Relaxed structures from a DFT study of N at the coincidence interface of Ir(111) with N-terminated wurtzite AlN(000-1)

They can include metastable forms and reference structures, such as a clean host or a free molecule. Learned potentials proposed many of the starting structures, and made any amorphous part.

A slab (Al36Ir69N37, net moment 0.8 μB), relaxed in r2SCAN with the first 30 atoms held:
142
Lattice="8.1561 4.7089 0 -8.1561 4.7089 0 0 0 34.36" pbc="T T F"
N -0.908 1.564 13.789
N -3.626 3.134 13.798
N 1.811 3.134 13.798
N -3.626 6.273 13.789
N 1.811 6.273 13.789
N -0.908 7.843 13.798
N -6.345 4.703 13.885
N -0.908 4.703 13.885
N 4.53 4.703 13.885
Al -2.703 1.592 14.441
Al 2.735 1.592 14.441
Al 0.014 3.104 14.441
Al -2.753 4.704 14.441
Al 2.684 4.704 14.441
Al 8.121 4.704 14.441
Al 0.016 6.301 14.441
Al -2.704 7.813 14.441
Al 2.733 7.813 14.441
Ir -2.273 2.333 16.893
Ir 3.165 2.333 16.893
Ir 0.44 2.362 16.893
Ir -6.345 4.703 16.882
Ir -3.609 4.707 16.893
Ir -0.908 4.703 16.882
Ir 1.828 4.707 16.893
Ir 4.53 4.703 16.882
Ir 7.265 4.707 16.893
Ir 0.446 7.042 16.893
Ir -2.278 7.071 16.893
Ir 3.159 7.071 16.893
N -1.817 3.126 6.234
N -2.486 1.967 6.375
N -0.48 3.127 6.362
N -2.485 4.284 6.361
N 2.705 4.725 6.527
N -5.451 6.253 6.527
N -2.696 7.843 6.527
N 0.028 6.324 6.553
N 2.657 7.841 6.56
N 0.028 9.359 6.56
Al 4.437 4.543 6.941
Al -6.349 4.696 6.92
Al 1.804 6.28 6.923
Al -0.898 7.839 6.923
Al 2.005 3.134 6.951
Al -3.723 6.442 6.952
Al -0.801 1.375 7.085
Al -3.843 3.131 7.083
Al -0.8 4.888 7.068
N 4.554 4.745 8.841
N -0.909 1.569 8.936
N -3.621 3.135 8.934
N 1.766 3.134 8.851
N -6.349 4.697 8.924
N -0.911 4.697 8.918
N -3.604 6.235 8.853
N 1.807 6.279 8.937
N -0.901 7.843 8.935
Al 2.712 4.723 9.386
Al -5.452 6.252 9.387
Al 0.01 6.294 9.444
Al -2.7 7.848 9.386
Al 2.685 7.846 9.447
Al 0.018 9.385 9.448
Al -0.005 3.139 9.477
Al -2.714 4.702 9.477
Al 5.434 6.272 9.477
N 5.422 3.142 11.327
N 2.731 4.694 11.328
N -5.438 6.276 11.328
N -5.44 3.142 11.369
N -0.004 3.142 11.37
N -8.15 4.705 11.369
N -2.712 4.704 11.37
N -0.009 6.262 11.367
N 5.43 6.265 11.37
Al -0.904 1.559 11.903
Al -3.632 3.134 11.908
Al 1.821 3.134 11.895
Al -6.342 4.709 11.914
Al -0.905 4.708 11.939
Al 4.525 4.695 11.921
Al -3.631 6.282 11.889
Al 1.814 6.267 11.881
Al -0.914 7.842 11.887
Ir -0.91 1.563 19.11
Ir 1.82 1.558 19.092
Ir -4.997 3.912 19.091
Ir -2.269 3.93 19.093
Ir 0.44 3.912 19.091
Ir 3.168 3.93 19.093
Ir 5.877 3.912 19.091
Ir -3.628 6.272 19.11
Ir -0.898 6.267 19.093
Ir 1.809 6.272 19.11
Ir 4.539 6.267 19.093
Ir 0.45 8.639 19.093
Ir 0.455 0.785 21.32
Ir -3.627 3.134 21.294
Ir -0.915 3.139 21.311
Ir 1.81 3.134 21.294
Ir 4.522 3.139 21.311
Ir -4.988 5.48 21.31
Ir -2.264 5.494 21.32
Ir 0.45 5.479 21.31
Ir 3.174 5.494 21.32
Ir 5.887 5.48 21.31
Ir -0.909 7.843 21.294
Ir 1.804 7.848 21.311
Ir -2.268 2.353 23.531
Ir 0.455 2.353 23.541
Ir 3.169 2.353 23.531
Ir -6.343 4.703 23.516
Ir -3.63 4.701 23.541
Ir -0.906 4.703 23.516
Ir 1.807 4.701 23.541
Ir 4.532 4.703 23.516
Ir 7.245 4.701 23.541
Ir -2.264 7.062 23.541
Ir 0.451 7.062 23.531
Ir 3.174 7.062 23.541
Ir -0.896 1.563 25.747
Ir -2.29 3.9 25.748
Ir 3.148 3.9 25.748
Ir -3.615 6.271 25.747
Ir 1.823 6.271 25.747
Ir 0.429 8.608 25.748
Ir 1.819 1.592 25.752
Ir -4.964 3.908 25.774
Ir 0.474 3.908 25.774
Ir 5.911 3.908 25.774
Ir -0.899 6.301 25.752
Ir 4.538 6.301 25.753
Ir 0.524 0.724 27.828
Ir -2.193 5.435 27.828
Ir 3.244 5.433 27.828
Ir -1.001 3.129 27.857
Ir 4.437 3.127 27.857
Ir -5.006 5.584 27.863
Ir 0.433 5.584 27.863
Ir 5.871 5.583 27.863
Ir 1.717 7.838 27.857

A slab (Al36Ir69N37, net moment 5.9 μB), relaxed in r2SCAN with the first 30 atoms held:
142
Lattice="8.1561 4.7089 0 -8.1561 4.7089 0 0 0 34.36" pbc="T T F"
N -0.908 1.564 13.789
N -3.626 3.134 13.798
N 1.811 3.134 13.798
N -3.626 6.273 13.789
N 1.811 6.273 13.789
N -0.908 7.843 13.798
N -6.345 4.703 13.885
N -0.908 4.703 13.885
N 4.53 4.703 13.885
Al -2.703 1.592 14.441
Al 2.735 1.592 14.441
Al 0.014 3.104 14.441
Al -2.753 4.704 14.441
Al 2.684 4.704 14.441
Al 8.121 4.704 14.441
Al 0.016 6.301 14.441
Al -2.704 7.813 14.441
Al 2.733 7.813 14.441
Ir -2.273 2.333 16.893
Ir 3.165 2.333 16.893
Ir 0.44 2.362 16.893
Ir -6.345 4.703 16.882
Ir -3.609 4.707 16.893
Ir -0.908 4.703 16.882
Ir 1.828 4.707 16.893
Ir 4.53 4.703 16.882
Ir 7.265 4.707 16.893
Ir 0.446 7.042 16.893
Ir -2.278 7.071 16.893
Ir 3.159 7.071 16.893
N -2.717 1.569 6.5
N -5.436 6.278 6.5
N 0.002 6.278 6.5
N 0.001 3.137 6.635
N -2.719 4.707 6.635
N 2.719 4.707 6.635
N -2.717 7.846 6.635
N 2.72 7.846 6.635
N 0 9.416 6.635
Al -0.978 1.568 6.966
Al -3.588 3.074 6.965
Al 1.85 3.074 6.965
Al -6.306 4.77 6.956
Al -0.869 4.77 6.956
Al 4.568 4.77 6.956
Al -3.697 6.277 6.966
Al 1.74 6.277 6.966
Al -0.869 7.783 6.965
N -0.891 1.565 8.91
N -3.633 3.148 8.908
N 1.804 3.148 8.908
N -6.352 4.691 8.896
N -0.915 4.691 8.896
N 4.522 4.691 8.896
N -3.61 6.274 8.91
N 1.827 6.274 8.91
N -0.915 7.857 8.908
Al -5.441 6.271 9.41
Al -0.003 6.271 9.41
Al 5.434 6.271 9.41
Al -0.003 3.139 9.451
Al 5.435 3.139 9.451
Al -2.715 4.704 9.451
Al 2.722 4.704 9.451
Al 2.716 7.848 9.451
Al 0.004 9.413 9.451
N -5.443 6.267 11.341
N -0.006 6.267 11.341
N 5.431 6.267 11.34
N -5.442 3.143 11.362
N -0.005 3.143 11.362
N 5.433 3.143 11.362
N -8.148 4.703 11.362
N -2.711 4.703 11.362
N 2.727 4.703 11.362
Al -0.91 1.565 11.893
Al -3.625 3.132 11.898
Al 1.813 3.132 11.898
Al -6.343 4.706 11.927
Al -0.906 4.706 11.927
Al 4.531 4.706 11.927
Al -3.628 6.274 11.893
Al 1.809 6.274 11.893
Al -0.906 7.841 11.898
Ir -0.908 1.565 19.109
Ir 1.822 1.556 19.093
Ir -4.997 3.911 19.095
Ir -2.268 3.931 19.093
Ir 0.442 3.912 19.091
Ir 3.17 3.929 19.096
Ir 5.879 3.911 19.088
Ir -3.627 6.271 19.111
Ir -0.898 6.266 19.088
Ir 1.811 6.271 19.11
Ir 4.539 6.265 19.093
Ir 0.451 8.638 19.09
Ir 0.461 0.777 21.308
Ir -3.623 3.131 21.291
Ir -0.912 3.135 21.311
Ir 1.812 3.131 21.292
Ir 4.534 3.135 21.317
Ir -4.981 5.48 21.32
Ir -2.254 5.494 21.311
Ir 0.45 5.482 21.31
Ir 3.177 5.491 21.32
Ir 5.891 5.473 21.308
Ir -0.906 7.841 21.291
Ir 1.797 7.843 21.317
Ir -2.264 2.35 23.522
Ir 0.459 2.348 23.523
Ir 3.177 2.356 23.537
Ir -6.337 4.706 23.509
Ir -3.615 4.704 23.539
Ir -0.904 4.704 23.531
Ir 1.805 4.704 23.539
Ir 4.529 4.706 23.509
Ir 7.251 4.697 23.537
Ir 3.175 7.064 23.535
Ir -2.251 7.056 23.557
Ir 0.446 7.058 23.558
Ir -0.901 1.54 25.737
Ir 1.816 1.589 25.733
Ir -4.957 3.923 25.741
Ir -2.279 3.88 25.738
Ir 0.473 3.882 25.743
Ir 3.152 3.923 25.74
Ir -3.624 6.296 25.738
Ir 1.82 6.296 25.738
Ir 4.535 6.298 25.733
Ir 5.903 3.924 25.781
Ir -0.903 6.362 25.815
Ir 0.447 8.633 25.78
Ir 0.583 0.848 27.842
Ir 4.402 3.208 27.842
Ir 5.773 5.559 27.843
Ir 1.949 7.917 27.843
Ir -0.903 2.995 27.87
Ir -2.382 5.276 27.901
Ir 0.582 5.284 27.9
Ir -4.955 5.545 27.864
Ir 3.159 5.549 27.864
N -0.903 6.455 27.953

A slab (Al36Ir69N37, net moment 5.9 μB), relaxed in r2SCAN with the first 30 atoms held:
142
Lattice="8.1561 4.7089 0 -8.1561 4.7089 0 0 0 34.36" pbc="T T F"
N -0.908 1.564 13.789
N -3.626 3.134 13.798
N 1.811 3.134 13.798
N -3.626 6.273 13.789
N 1.811 6.273 13.789
N -0.908 7.843 13.798
N -6.345 4.703 13.885
N -0.908 4.703 13.885
N 4.53 4.703 13.885
Al -2.703 1.592 14.441
Al 2.735 1.592 14.441
Al 0.014 3.104 14.441
Al -2.753 4.704 14.441
Al 2.684 4.704 14.441
Al 8.121 4.704 14.441
Al 0.016 6.301 14.441
Al -2.704 7.813 14.441
Al 2.733 7.813 14.441
Ir -2.273 2.333 16.893
Ir 3.165 2.333 16.893
Ir 0.44 2.362 16.893
Ir -6.345 4.703 16.882
Ir -3.609 4.707 16.893
Ir -0.908 4.703 16.882
Ir 1.828 4.707 16.893
Ir 4.53 4.703 16.882
Ir 7.265 4.707 16.893
Ir 0.446 7.042 16.893
Ir -2.278 7.071 16.893
Ir 3.159 7.071 16.893
N 2.717 1.568 6.5
N -0.001 6.277 6.5
N 5.436 6.277 6.5
N -0.002 3.136 6.635
N -2.721 4.706 6.635
N 2.716 4.706 6.635
N -2.72 7.845 6.635
N 2.717 7.845 6.635
N -0.003 9.415 6.635
Al -0.981 1.567 6.965
Al -3.591 3.074 6.965
Al 1.847 3.074 6.965
Al -6.309 4.769 6.957
Al -0.872 4.769 6.957
Al 4.565 4.769 6.957
Al -3.699 6.276 6.965
Al 1.738 6.276 6.965
Al -0.872 7.783 6.965
N -0.893 1.565 8.909
N -3.635 3.148 8.909
N 1.802 3.148 8.909
N -6.354 4.691 8.897
N -0.917 4.691 8.896
N 4.521 4.691 8.896
N -3.612 6.274 8.909
N 1.825 6.274 8.909
N -0.916 7.857 8.909
Al -5.442 6.27 9.41
Al -0.005 6.27 9.41
Al 5.433 6.27 9.41
Al -0.005 3.139 9.451
Al 5.433 3.139 9.451
Al -2.717 4.704 9.451
Al 2.721 4.704 9.451
Al 2.714 7.848 9.451
Al 0.002 9.413 9.451
N -5.444 6.266 11.341
N -0.007 6.266 11.341
N 5.43 6.266 11.341
N -5.443 3.142 11.362
N -0.006 3.142 11.362
N 5.432 3.142 11.362
N -2.712 4.703 11.362
N 2.726 4.703 11.362
N 0.007 9.412 11.362
Al -0.911 1.565 11.893
Al -3.626 3.132 11.898
Al 1.812 3.132 11.898
Al -6.344 4.706 11.927
Al -0.907 4.706 11.927
Al 4.531 4.706 11.927
Al -3.629 6.274 11.893
Al 1.808 6.274 11.893
Al -0.907 7.841 11.898
Ir -0.909 1.565 19.108
Ir 1.819 1.558 19.093
Ir -4.997 3.914 19.091
Ir -2.27 3.931 19.094
Ir 0.44 3.912 19.092
Ir 3.168 3.931 19.09
Ir 5.878 3.912 19.09
Ir -3.629 6.273 19.108
Ir -0.898 6.267 19.093
Ir 1.809 6.273 19.108
Ir 4.539 6.268 19.09
Ir 0.45 8.639 19.093
Ir 0.452 0.779 21.316
Ir -3.628 3.136 21.292
Ir -0.923 3.138 21.316
Ir 1.81 3.135 21.292
Ir 4.522 3.141 21.31
Ir -4.989 5.49 21.316
Ir -2.259 5.501 21.316
Ir 0.457 5.476 21.316
Ir 3.177 5.492 21.31
Ir 5.888 5.481 21.31
Ir -0.908 7.843 21.292
Ir 1.811 7.847 21.316
Ir -2.266 2.352 23.541
Ir 0.456 2.353 23.534
Ir 3.171 2.353 23.54
Ir -6.346 4.706 23.512
Ir -3.627 4.702 23.533
Ir -0.908 4.705 23.512
Ir 1.81 4.705 23.54
Ir 4.53 4.706 23.527
Ir 7.247 4.706 23.54
Ir -2.266 7.06 23.541
Ir 0.449 7.064 23.533
Ir 3.172 7.059 23.541
Ir 1.811 1.6 25.741
Ir -4.956 3.907 25.739
Ir -2.297 3.905 25.74
Ir 0.48 3.904 25.741
Ir 3.174 3.924 25.744
Ir 5.886 3.924 25.746
Ir -0.905 6.309 25.74
Ir 4.531 6.272 25.746
Ir 0.423 8.612 25.739
Ir -0.916 1.562 25.762
Ir -3.627 6.288 25.763
Ir 1.821 6.27 25.763
Ir 0.467 0.676 27.827
Ir -0.989 3.203 27.827
Ir 0.44 5.394 27.829
Ir -5.08 5.533 27.829
Ir -2.172 5.53 27.827
Ir 1.894 7.907 27.827
Ir 4.532 2.921 27.998
Ir 2.987 5.598 27.997
Ir 6.083 5.604 28.002
N 4.536 4.708 28.683
